Relaxed crystal structures

MnNi7As2 (I4/mmm), relaxed in r2SCAN:
{"group": "I4/mmm", "cell": {"a": 3.624, "c": 18.891}, "sites": [["Mn", "2a", 0, 0, 0], ["Ni", "2b", 0, 0, 0.5], ["Ni", "4d", 0, 0.5, 0.25], ["Ni", "8g", 0, 0.5, 0.0932], ["As", "4e", 0, 0, 0.3293]]}

Mn2Pt5Ge (Cmmm), relaxed in r2SCAN:
{"group": "Cmmm", "cell": {"a": 8.223, "b": 7.345, "c": 3.966}, "sites": [["Ge", "2a", 0, 0, 0], ["Pt", "2b", 0.5, 0, 0], ["Pt", "4e", 0.25, 0.25, 0], ["Mn", "4h", 0.2771, 0, 0.5], ["Pt", "4j", 0, 0.219, 0.5]]}

NbFeBe (Imma), relaxed in r2SCAN:
{"group": "Imma", "cell": {"a": 4.737, "b": 4.748, "c": 6.621}, "sites": [["Nb", "4e", 0, 0.25, 0.6246], ["Fe", "4a", 0, 0, 0], ["Be", "4c", 0.25, 0.25, 0.25]]}

NbFeBe (Imma), relaxed in PBEsol:
{"group": "Imma", "cell": {"a": 4.657, "b": 4.714, "c": 6.451}, "sites": [["Nb", "4e", 0, 0.25, 0.6275], ["Fe", "4a", 0, 0, 0], ["Be", "4c", 0.25, 0.25, 0.25]]}

MnAl3 (P-1), relaxed in r2SCAN:
{"group": "P-1", "cell": {"a": 4.93, "b": 10.287, "c": 4.962, "alpha": 99.08, "beta": 99.89, "gamma": 89.35}, "sites": [["Mn", "2i", 0.0857, 0.1973, 0.2283], ["Mn", "2i", 0.3953, 0.3901, 0.5866], ["Al", "2i", 0.7473, 0.0337, 0.8889], ["Al", "2i", 0.2072, 0.1728, 0.7317], ["Al", "2i", 0.6071, 0.1633, 0.3809], ["Al", "2i", 0.876, 0.3916, 0.4851], ["Al", "2i", 0.2652, 0.4189, 0.0848], ["Al", "2i", 0.7288, 0.3003, -0.0654]]}

MnAl3 (P-1), no spin, relaxed in r2SCAN:
{"group": "P-1", "cell": {"a": 4.901, "b": 10.122, "c": 4.964, "alpha": 103.97, "beta": 104.76, "gamma": 87.06}, "sites": [["Mn", "2i", 0.1198, 0.2149, 0.2037], ["Mn", "2i", 0.3881, 0.3709, 0.5495], ["Al", "2i", 0.8048, 0.0253, 0.7816], ["Al", "2i", 0.2446, 0.165, 0.7092], ["Al", "2i", 0.6387, 0.1458, 0.2877], ["Al", "2i", 0.8468, 0.398, 0.4509], ["Al", "2i", 0.3014, 0.4239, 0.0585], ["Al", "2i", 0.7612, 0.2936, -0.1256]]}

MnAl3 (I4/mmm), no spin, relaxed in r2SCAN:
{"group": "I4/mmm", "cell": {"a": 3.742, "c": 7.739}, "sites": [["Mn", "2a", 0, 0, 0], ["Al", "2b", 0, 0, 0.5], ["Al", "4d", 0, 0.5, 0.25]]}

FePt5Ga2 (Cmmm), relaxed in r2SCAN:
{"group": "Cmmm", "cell": {"a": 7.575, "b": 7.924, "c": 3.914}, "sites": [["Fe", "2a", 0, 0, 0], ["Pt", "2b", 0.5, 0, 0], ["Pt", "4e", 0.25, 0.25, 0], ["Pt", "4h", 0.2222, 0, 0.5], ["Ga", "4j", 0, 0.2704, 0.5]]}
